Relaxed structures: amorphous Al0.6Y0.4O0.91N0.39 on 4H-SiC

The learned potential PET-MAD made the insulator by melting and quenching. DFT then relaxed each cell, the stacks only partly.

A periodic stack with two interfaces, and hydrogen caps where the channel is cut (Al29C120H24N22O51Si120Y19), relaxed in r2SCAN:
385
Lattice="9.2284 5.328 0 -9.2284 5.328 0 0 0 45.7341" pbc="T T T"
Si -1.582 2.613 0.042
Si 6.113 5.321 0.033
Si -3.128 5.36 0.014
Si 1.508 7.941 0.066
Si -1.534 7.972 0.063
Si -0.022 10.641 0.395
C 3.028 1.77 0.472
C -0.018 1.776 0.647
C -4.644 4.447 0.584
C -1.589 4.419 0.602
C 1.501 4.449 0.592
C 4.584 4.429 0.622
C -3.106 7.122 0.635
C 3.09 7.12 0.618
C 1.523 9.749 0.634
C 7.663 4.423 0.662
C -0.024 7.083 0.67
C 6.124 7.091 0.66
Si 3.07 1.777 2.435
Si -7.682 4.437 2.548
Si -4.62 4.442 2.482
Si -1.552 4.436 2.503
Si 1.537 4.439 2.479
Si 4.603 4.436 2.499
Si -3.086 7.104 2.515
Si -0.001 7.091 2.533
Si 3.086 7.103 2.499
Si 6.137 7.108 2.523
Si 0.003 1.784 2.555
Si -1.548 9.761 2.57
C -1.538 0.888 3.142
C 1.538 0.888 3.142
C -6.152 3.552 3.142
C -3.076 3.552 3.142
C 0 3.552 3.142
C 3.076 3.552 3.142
C 6.152 3.552 3.142
C -4.614 6.216 3.142
C -1.538 6.216 3.142
C 1.538 6.216 3.142
C 4.614 6.216 3.142
C 0 8.88 3.142
Si -1.538 0.888 5.036
Si 1.538 0.888 5.036
Si -6.152 3.552 5.036
Si -3.076 3.552 5.036
Si 0 3.552 5.036
Si 3.076 3.552 5.036
Si 6.152 3.552 5.036
Si -4.614 6.216 5.036
Si -1.538 6.216 5.036
Si 1.538 6.216 5.036
Si 4.614 6.216 5.036
Si 0 8.88 5.036
C -3.076 1.776 5.666
C 0 1.776 5.666
C 3.076 1.776 5.666
C -7.69 4.44 5.666
C -4.614 4.44 5.666
C -1.538 4.44 5.666
C 1.538 4.44 5.666
C 4.614 4.44 5.666
C 7.69 4.44 5.666
C -3.076 7.104 5.666
C 0 7.104 5.666
C 3.076 7.104 5.666
Si -3.076 1.776 7.554
Si 0 1.776 7.554
Si 3.076 1.776 7.554
Si -7.69 4.44 7.554
Si -4.614 4.44 7.554
Si -1.538 4.44 7.554
Si 1.538 4.44 7.554
Si 4.614 4.44 7.554
Si 7.69 4.44 7.554
Si -3.076 7.104 7.554
Si 0 7.104 7.554
Si 3.076 7.104 7.554
C 0 0 8.178
C -4.614 2.664 8.178
C -1.538 2.664 8.178
C 1.538 2.664 8.178
C 4.614 2.664 8.178
C -6.152 5.328 8.178
C -3.076 5.328 8.178
C 0 5.328 8.178
C 3.076 5.328 8.178
C 6.152 5.328 8.178
C -1.538 7.992 8.178
C 1.538 7.992 8.178
Si 0 0 10.071
Si -4.614 2.664 10.071
Si -1.538 2.664 10.071
Si 1.538 2.664 10.071
Si 4.614 2.664 10.071
Si -6.152 5.328 10.071
Si -3.076 5.328 10.071
Si 0 5.328 10.071
Si 3.076 5.328 10.071
Si 6.152 5.328 10.071
Si -1.538 7.992 10.071
Si 1.538 7.992 10.071
C -3.076 1.776 10.702
C 0 1.776 10.702
C 3.076 1.776 10.702
C -7.69 4.44 10.702
C -4.614 4.44 10.702
C -1.538 4.44 10.702
C 1.538 4.44 10.702
C 4.614 4.44 10.702
C 7.69 4.44 10.702
C -3.076 7.104 10.702
C 0 7.104 10.702
C 3.076 7.104 10.702
H -3.076 1.776 11.772
H 0 1.776 11.772
H 3.076 1.776 11.772
H -7.69 4.44 11.772
H -4.614 4.44 11.772
H -1.538 4.44 11.772
H 1.538 4.44 11.772
H 4.614 4.44 11.772
H 7.69 4.44 11.772
H -3.076 7.104 11.772
H 0 7.104 11.772
H 3.076 7.104 11.772
H -3.076 1.776 15.632
H 0 1.776 15.632
H 3.076 1.776 15.632
H -7.69 4.44 15.632
H -4.614 4.44 15.632
H -1.538 4.44 15.632
H 1.538 4.44 15.632
H 4.614 4.44 15.632
H 7.69 4.44 15.632
H -3.076 7.104 15.632
H 0 7.104 15.632
H 3.076 7.104 15.632
C -3.076 1.776 16.702
C 0 1.776 16.702
C 3.076 1.776 16.702
C -7.69 4.44 16.702
C -4.614 4.44 16.702
C -1.538 4.44 16.702
C 1.538 4.44 16.702
C 4.614 4.44 16.702
C 7.69 4.44 16.702
C -3.076 7.104 16.702
C 0 7.104 16.702
C 3.076 7.104 16.702
Si 0 0 17.333
Si -4.614 2.664 17.333
Si -1.538 2.664 17.333
Si 1.538 2.664 17.333
Si 4.614 2.664 17.333
Si -6.152 5.328 17.333
Si -3.076 5.328 17.333
Si 0 5.328 17.333
Si 3.076 5.328 17.333
Si 6.152 5.328 17.333
Si -1.538 7.992 17.333
Si 1.538 7.992 17.333
C 0 0 19.227
C -4.614 2.664 19.227
C -1.538 2.664 19.227
C 1.538 2.664 19.227
C 4.614 2.664 19.227
C -6.152 5.328 19.227
C -3.076 5.328 19.227
C 0 5.328 19.227
C 3.076 5.328 19.227
C 6.152 5.328 19.227
C -1.538 7.992 19.227
C 1.538 7.992 19.227
Si -3.076 1.776 19.85
Si 0 1.776 19.85
Si 3.076 1.776 19.85
Si -7.69 4.44 19.85
Si -4.614 4.44 19.85
Si -1.538 4.44 19.85
Si 1.538 4.44 19.85
Si 4.614 4.44 19.85
Si 7.69 4.44 19.85
Si -3.076 7.104 19.85
Si 0 7.104 19.85
Si 3.076 7.104 19.85
C -3.076 1.776 21.738
C 0 1.776 21.738
C 3.076 1.776 21.738
C -7.69 4.44 21.738
C -4.614 4.44 21.738
C -1.538 4.44 21.738
C 1.538 4.44 21.738
C 4.614 4.44 21.738
C 7.69 4.44 21.738
C -3.076 7.104 21.738
C 0 7.104 21.738
C 3.076 7.104 21.738
Si -1.538 0.888 22.369
Si 1.538 0.888 22.369
Si -6.152 3.552 22.369
Si -3.076 3.552 22.369
Si 0 3.552 22.369
Si 3.076 3.552 22.369
Si 6.152 3.552 22.369
Si -4.614 6.216 22.369
Si -1.538 6.216 22.369
Si 1.538 6.216 22.369
Si 4.614 6.216 22.369
Si 0 8.88 22.369
C -1.538 0.888 24.262
C 1.538 0.888 24.262
C -6.152 3.552 24.262
C -3.076 3.552 24.262
C 0 3.552 24.262
C 3.076 3.552 24.262
C 6.152 3.552 24.262
C -4.614 6.216 24.262
C -1.538 6.216 24.262
C 1.538 6.216 24.262
C 4.614 6.216 24.262
C 0 8.88 24.262
Si 0.007 1.774 24.887
Si -7.68 4.443 24.904
Si -4.621 4.438 24.896
Si -1.532 4.44 24.894
Si 1.542 4.433 24.869
Si 4.625 4.436 24.884
Si 7.694 4.444 24.898
Si -6.141 7.1 24.923
Si -3.068 7.106 24.904
Si -0.003 7.104 24.89
Si 3.082 7.113 24.878
Si 6.151 7.102 24.896
C 1.568 4.436 26.732
C -3.066 1.786 26.788
C 0.03 1.787 26.762
C -7.649 4.439 26.788
C -4.607 4.432 26.778
C -1.509 4.448 26.814
C 4.654 4.44 26.757
C 7.716 4.461 26.788
C -6.101 7.1 26.821
C -3.03 7.108 26.814
C 0.013 7.101 26.789
C 3.104 7.116 26.761
Si 3.118 5.332 27.269
Si -4.602 2.665 27.431
Si -1.512 2.655 27.368
Si 1.585 2.663 27.433
Si -9.169 5.346 27.39
Si -3.084 5.322 27.366
Si 0.064 5.325 27.377
Si 6.161 5.347 27.446
Si -1.494 8.026 27.418
Si 1.567 7.98 27.392
Si -6.112 5.325 27.52
Si -4.562 8.008 27.465
O 3.065 5.32 28.903
O -1.527 2.572 29.034
O -3.2 5.175 29.008
O 0.217 5.209 29.046
O 1.431 7.937 29.011
O -4.653 2.712 29.098
N 1.622 2.694 29.134
O -4.287 8.134 29.067
O -1.404 8.251 29.135
N 0.117 0.069 29.153
N 6.213 5.378 29.195
N -6.077 5.306 29.258
Al -1.471 0.935 29.736
Al 1.759 4.399 29.707
Al 0.267 8.95 29.792
Al 1.749 1.028 29.89
Al 6.232 3.645 29.909
Al -4.608 4.369 29.873
Y -1.531 4.527 30.296
Y 4.203 6.004 30.621
O -1.276 0.859 31.449
O -3.557 4.112 31.366
N 2.197 4.919 31.384
N 0.749 9.007 31.555
O 1.391 1.225 31.653
N 6.016 3.781 31.739
N -1.48 6.356 31.775
O 3.654 7.651 31.94
O -0.791 3.446 32.051
Al -9.075 5.307 32.112
Y 0.742 6.586 32.087
Al -2.885 7.415 32.234
Al 2.334 8.815 32.521
Y 1.752 3.197 32.755
Al -4.301 3.286 32.8
O -5.713 4.697 32.799
Al -1.211 1.963 32.965
O -2.988 1.996 33.24
Y -1.946 4.888 33.376
O -3.635 6.595 33.567
O -0.556 0.344 33.707
Y 6.253 5.006 33.807
O 0.524 5.252 33.77
O 1.751 7.734 33.759
Al -5.245 5.729 34.202
O 3.024 2.028 34.259
O -0.033 2.69 34.365
O -3.912 4.173 34.401
O 4.225 4.896 34.474
Al 0.188 4.267 35.15
Y 2.528 6.246 35.125
O -6.425 5.069 35.418
Y 1.044 0.992 35.549
O -2.657 8.98 35.582
Y 4.388 3.046 35.785
N -1.437 4.736 35.774
O 1.757 4.272 35.901
Al -3.291 4.603 36.021
Y -1.52 7.127 36.122
N -3.84 6.319 36.467
O 3.717 7.342 36.517
O 0.798 7.024 36.616
O 0.233 10.009 36.632
Y 2.177 8.984 36.959
O 6.706 6.549 37.055
Y -1.296 2.99 37.448
Al 1.776 3.863 37.608
Al 5.11 7.252 37.577
N 0.947 2.251 37.66
N -3.491 3.742 37.735
Y 7.663 4.664 37.83
O 3.558 3.782 37.897
Al -4.184 5.462 38.112
O -1.272 7.61 38.158
Al 0.5 6.958 38.476
O -5.874 5.256 38.564
N 1.43 5.249 38.831
O 1.483 8.343 38.952
Al 3.274 5.305 39.219
N 4.725 6.462 39.201
O -3.583 6.497 39.431
O -0.47 0.418 39.489
Al 0.5 1.881 39.495
Y 3.709 2.251 39.623
N -0.816 3.299 39.642
N 6.764 3.976 39.927
Al -2.136 7.448 39.947
Al 0.117 4.807 40.15
O -0.452 6.548 40.186
Y -2.987 2.958 40.344
Y -6.769 4.3 40.325
Al 5.433 5.185 40.455
N 3.818 4.268 40.691
N 1.895 1.497 40.8
Al 7.899 5.069 40.899
O -4.675 4.151 41.431
N 6.565 6.309 41.528
O 0.631 4.594 41.834
O -2.309 7.218 41.799
O 2.157 8.015 41.803
O -0.087 9.771 41.999
O -2.117 3.904 42.25
Y 0.05 7.446 42.4
Y 2.671 4.003 42.563
Y 1.232 0.76 42.783
Al -3.73 4.284 42.906
Al -0.472 3.852 43.107
Al 6.269 6.84 43.252
Al -2.999 7.312 43.347
Al 2.975 8.509 43.264
N -4.431 2.733 43.88
N 1.127 2.748 43.881
N -6.326 4.988 43.867
O -4.497 8.027 43.995
O -1.569 2.456 44.133
O -0.275 5.352 44.107
O 3.088 5.378 44.094
O -3.253 5.595 44.069
O 6.224 5.373 44.176
O -1.555 7.938 44.17
O 1.506 7.889 44.186
Si -6.186 5.286 45.54
Si 1.459 2.7 45.566
Si -4.587 2.674 45.656
Si 4.583 2.684 45.656
Si -0.054 5.329 45.721
Si 3.054 5.346 45.693

A periodic stack with two interfaces, and hydrogen caps where the channel is cut (Al29C120H24N22O51Si120Y19), relaxed in r2SCAN:
385
Lattice="9.2284 5.328 0 -9.2284 5.328 0 0 0 44.9319" pbc="T T T"
Si -0.013 0.019 0.034
Si -1.54 2.649 0.019
Si 1.52 7.958 0.018
Si 1.525 2.642 0.086
Si 3.067 5.308 0.11
C -4.64 4.428 0.613
C -1.586 4.43 0.592
C 1.51 4.436 0.628
C 4.63 4.438 0.629
C -6.163 7.083 0.626
C -3.103 7.108 0.616
C -0.042 7.081 0.566
C 3.072 7.101 0.645
C 6.142 7.1 0.607
C -1.546 9.762 0.607
C 1.527 9.76 0.584
C -0.01 1.775 0.679
Si -0.001 1.775 2.54
Si -7.689 4.441 2.499
Si -4.618 4.436 2.506
Si -1.547 4.44 2.493
Si 1.528 4.442 2.518
Si 4.625 4.436 2.519
Si 7.686 4.436 2.508
Si -6.15 7.097 2.513
Si -3.08 7.105 2.503
Si -0.013 7.095 2.484
Si 3.077 7.106 2.527
Si 6.15 7.102 2.509
C -1.538 0.888 3.142
C 1.538 0.888 3.142
C -6.152 3.552 3.142
C -3.076 3.552 3.142
C 0 3.552 3.142
C 3.076 3.552 3.142
C 6.152 3.552 3.142
C -4.614 6.216 3.142
C -1.538 6.216 3.142
C 1.538 6.216 3.142
C 4.614 6.216 3.142
C 0 8.88 3.142
Si -1.538 0.888 5.036
Si 1.538 0.888 5.036
Si -6.152 3.552 5.036
Si -3.076 3.552 5.036
Si 0 3.552 5.036
Si 3.076 3.552 5.036
Si 6.152 3.552 5.036
Si -4.614 6.216 5.036
Si -1.538 6.216 5.036
Si 1.538 6.216 5.036
Si 4.614 6.216 5.036
Si 0 8.88 5.036
C -3.076 1.776 5.666
C 0 1.776 5.666
C 3.076 1.776 5.666
C -7.69 4.44 5.666
C -4.614 4.44 5.666
C -1.538 4.44 5.666
C 1.538 4.44 5.666
C 4.614 4.44 5.666
C 7.69 4.44 5.666
C -3.076 7.104 5.666
C 0 7.104 5.666
C 3.076 7.104 5.666
Si -3.076 1.776 7.554
Si 0 1.776 7.554
Si 3.076 1.776 7.554
Si -7.69 4.44 7.554
Si -4.614 4.44 7.554
Si -1.538 4.44 7.554
Si 1.538 4.44 7.554
Si 4.614 4.44 7.554
Si 7.69 4.44 7.554
Si -3.076 7.104 7.554
Si 0 7.104 7.554
Si 3.076 7.104 7.554
C 0 0 8.178
C -4.614 2.664 8.178
C -1.538 2.664 8.178
C 1.538 2.664 8.178
C 4.614 2.664 8.178
C -6.152 5.328 8.178
C -3.076 5.328 8.178
C 0 5.328 8.178
C 3.076 5.328 8.178
C 6.152 5.328 8.178
C -1.538 7.992 8.178
C 1.538 7.992 8.178
Si 0 0 10.071
Si -4.614 2.664 10.071
Si -1.538 2.664 10.071
Si 1.538 2.664 10.071
Si 4.614 2.664 10.071
Si -6.152 5.328 10.071
Si -3.076 5.328 10.071
Si 0 5.328 10.071
Si 3.076 5.328 10.071
Si 6.152 5.328 10.071
Si -1.538 7.992 10.071
Si 1.538 7.992 10.071
C -3.076 1.776 10.702
C 0 1.776 10.702
C 3.076 1.776 10.702
C -7.69 4.44 10.702
C -4.614 4.44 10.702
C -1.538 4.44 10.702
C 1.538 4.44 10.702
C 4.614 4.44 10.702
C 7.69 4.44 10.702
C -3.076 7.104 10.702
C 0 7.104 10.702
C 3.076 7.104 10.702
H -3.076 1.776 11.772
H 0 1.776 11.772
H 3.076 1.776 11.772
H -7.69 4.44 11.772
H -4.614 4.44 11.772
H -1.538 4.44 11.772
H 1.538 4.44 11.772
H 4.614 4.44 11.772
H 7.69 4.44 11.772
H -3.076 7.104 11.772
H 0 7.104 11.772
H 3.076 7.104 11.772
H -3.076 1.776 15.632
H 0 1.776 15.632
H 3.076 1.776 15.632
H -7.69 4.44 15.632
H -4.614 4.44 15.632
H -1.538 4.44 15.632
H 1.538 4.44 15.632
H 4.614 4.44 15.632
H 7.69 4.44 15.632
H -3.076 7.104 15.632
H 0 7.104 15.632
H 3.076 7.104 15.632
C -3.076 1.776 16.702
C 0 1.776 16.702
C 3.076 1.776 16.702
C -7.69 4.44 16.702
C -4.614 4.44 16.702
C -1.538 4.44 16.702
C 1.538 4.44 16.702
C 4.614 4.44 16.702
C 7.69 4.44 16.702
C -3.076 7.104 16.702
C 0 7.104 16.702
C 3.076 7.104 16.702
Si 0 0 17.333
Si -4.614 2.664 17.333
Si -1.538 2.664 17.333
Si 1.538 2.664 17.333
Si 4.614 2.664 17.333
Si -6.152 5.328 17.333
Si -3.076 5.328 17.333
Si 0 5.328 17.333
Si 3.076 5.328 17.333
Si 6.152 5.328 17.333
Si -1.538 7.992 17.333
Si 1.538 7.992 17.333
C 0 0 19.227
C -4.614 2.664 19.227
C -1.538 2.664 19.227
C 1.538 2.664 19.227
C 4.614 2.664 19.227
C -6.152 5.328 19.227
C -3.076 5.328 19.227
C 0 5.328 19.227
C 3.076 5.328 19.227
C 6.152 5.328 19.227
C -1.538 7.992 19.227
C 1.538 7.992 19.227
Si -3.076 1.776 19.85
Si 0 1.776 19.85
Si 3.076 1.776 19.85
Si -7.69 4.44 19.85
Si -4.614 4.44 19.85
Si -1.538 4.44 19.85
Si 1.538 4.44 19.85
Si 4.614 4.44 19.85
Si 7.69 4.44 19.85
Si -3.076 7.104 19.85
Si 0 7.104 19.85
Si 3.076 7.104 19.85
C -3.076 1.776 21.738
C 0 1.776 21.738
C 3.076 1.776 21.738
C -7.69 4.44 21.738
C -4.614 4.44 21.738
C -1.538 4.44 21.738
C 1.538 4.44 21.738
C 4.614 4.44 21.738
C 7.69 4.44 21.738
C -3.076 7.104 21.738
C 0 7.104 21.738
C 3.076 7.104 21.738
Si -1.538 0.888 22.369
Si 1.538 0.888 22.369
Si -6.152 3.552 22.369
Si -3.076 3.552 22.369
Si 0 3.552 22.369
Si 3.076 3.552 22.369
Si 6.152 3.552 22.369
Si -4.614 6.216 22.369
Si -1.538 6.216 22.369
Si 1.538 6.216 22.369
Si 4.614 6.216 22.369
Si 0 8.88 22.369
C -1.538 0.888 24.262
C 1.538 0.888 24.262
C -6.152 3.552 24.262
C -3.076 3.552 24.262
C 0 3.552 24.262
C 3.076 3.552 24.262
C 6.152 3.552 24.262
C -4.614 6.216 24.262
C -1.538 6.216 24.262
C 1.538 6.216 24.262
C 4.614 6.216 24.262
C 0 8.88 24.262
Si -3.07 1.783 24.901
Si 0.002 1.776 24.911
Si -7.686 4.437 24.907
Si -4.617 4.428 24.87
Si -1.539 4.435 24.873
Si 1.552 4.438 24.915
Si 4.605 4.45 24.912
Si 7.698 4.446 24.888
Si -6.145 7.101 24.879
Si -3.068 7.11 24.872
Si 0.002 7.105 24.901
Si 3.07 7.099 24.912
C -1.546 4.44 26.746
C -6.096 7.085 26.75
C -3.055 1.799 26.794
C 0.03 1.778 26.804
C -7.665 4.435 26.831
C -4.606 4.411 26.751
C 1.575 4.427 26.808
C 4.616 4.474 26.834
C 7.721 4.461 26.774
C -3.05 7.123 26.758
C 0.005 7.106 26.799
C 3.066 7.108 26.805
Si -3.092 5.332 27.265
Si 1.622 2.624 27.439
Si 4.644 2.686 27.355
Si -9.196 5.34 27.43
Si -6.099 5.314 27.382
Si 0.007 5.299 27.364
Si 6.193 5.356 27.364
Si -1.519 8.025 27.421
Si 4.61 7.97 27.431
Si -1.503 2.678 27.467
Si 1.536 7.979 27.454
Si 3.056 5.366 27.562
O -3.184 5.337 28.965
O 6.222 5.436 29.021
O -4.459 7.958 29.013
N 1.765 2.474 29.131
N -0.055 5.156 29.064
O -9.109 5.298 29.105
O -5.928 5.33 29.05
O 1.413 7.906 29.14
O 4.551 7.853 29.069
O -1.527 8.21 29.053
N -1.397 2.847 29.195
N 3.017 5.517 29.327
Al -1.724 4.631 29.688
Al 0.38 3.361 29.901
Al -4.393 6.4 29.9
Al 1.211 6.072 30.039
Al 4.767 6.056 29.973
Al -7.418 6.138 30.197
Al -2.835 8.749 30.35
Al 0.119 8.852 30.344
Y -1.419 0.955 30.612
Y -5.801 3.409 30.919
Y 3.158 3.539 30.858
O 5.04 4.497 30.992
O -5.788 6.618 31.059
N -3.126 7.061 31.15
O 0.139 7.105 31.122
N -7.698 4.565 31.202
O 1.254 4.582 31.215
O 0.427 2.058 31.271
N -1.408 9.471 31.322
N 5.432 7.083 31.401
N -1.598 4.639 31.53
Al -1.46 6.588 31.791
Al -2.884 3.332 31.939
O -4.284 4.344 32.347
Y 0.019 3.699 32.851
Y -4.473 6.604 32.88
Al -7.696 4.471 33.047
Al 5.795 6.312 33.048
Al -1.437 9.212 33.129
N -1.894 2.19 33.215
O 3.152 2.967 33.243
O 2.449 8.245 33.161
O -1.44 7.397 33.472
O 6.392 4.823 33.861
O -6.584 5.699 33.919
N -0.028 10.041 33.983
Al -0.7 1.072 34.261
O 4.787 6.905 34.438
Al 2.328 2.076 34.455
O 0.619 2.332 34.616
Al 3.135 7.618 34.632
Y -3.252 3.737 34.843
O -0.913 4.7 34.752
O -3.996 5.777 34.919
Y -0.344 6.661 35.329
Al -5.625 5.374 35.415
O 2.051 6.474 35.471
O -5.597 3.669 35.624
O -1.322 1.147 35.905
Y 5.874 5.442 36.01
O -6.197 6.95 36.086
O 4.064 4.131 36.207
Y -0.496 3.374 36.562
Al 2.768 5.321 36.685
N -2.858 3.442 36.932
Al 3.962 2.688 37.221
O -1.204 6.456 37.312
Y -0.172 0.178 37.53
N 1.338 4.476 37.477
O 4.209 6.368 37.484
Al -4.181 2.614 37.938
O 6.889 4.776 37.925
O -4.029 7.092 38.072
O 0.648 8.891 38.252
O -0.446 2.138 38.419
Y -3.01 5.224 38.367
O -5.32 3.838 38.524
O -7.412 5.94 38.511
O 3.603 3.374 38.845
Y 0.265 5.955 38.821
Al -7.023 4.268 38.884
Y 1.554 2.707 39.411
Y 5.054 5.321 39.478
Y -1.484 8.67 39.464
N -3.308 2.213 39.587
Al -1.556 2.78 39.683
N -1.258 4.623 39.692
Al -4.581 7.412 39.874
N 5.794 3.396 40.601
O 2.35 9.161 40.59
N -3.954 5.701 40.664
N -0.126 7.271 40.726
Y -4.762 3.47 40.888
O 8.158 4.957 40.912
O 3.219 1.867 41.052
O -0.573 2.219 41.118
O 3.866 6.367 41.074
N 1.605 4.061 41.19
Y -1.768 5.924 41.639
Y 1.6 6.143 41.869
Y 0.642 9.222 41.863
Al -1.32 0.904 42.238
Al 2.854 3.16 42.229
Al 0.152 3.429 42.323
Al -4.826 6.234 42.296
Al 6.06 3.575 42.403
Al 4.575 6.201 42.656
N -0.134 5.123 43.114
N 6.186 5.378 43.072
N 4.516 2.7 43.154
O -6.073 5.332 43.229
O -1.759 8.07 43.215
O -0.09 0.109 43.323
O -1.38 2.504 43.314
O -3.326 5.458 43.278
O 1.546 7.879 43.325
O 4.615 7.864 43.253
O 1.507 2.645 43.357
O 3.195 5.305 43.379
Si -0.062 5.286 44.814
Si -4.623 2.672 44.924
Si 4.58 2.663 44.907
Si -6.16 5.311 44.87
Si -3.131 5.338 44.907
Si 6.172 5.336 44.894
Si -1.584 7.987 44.884
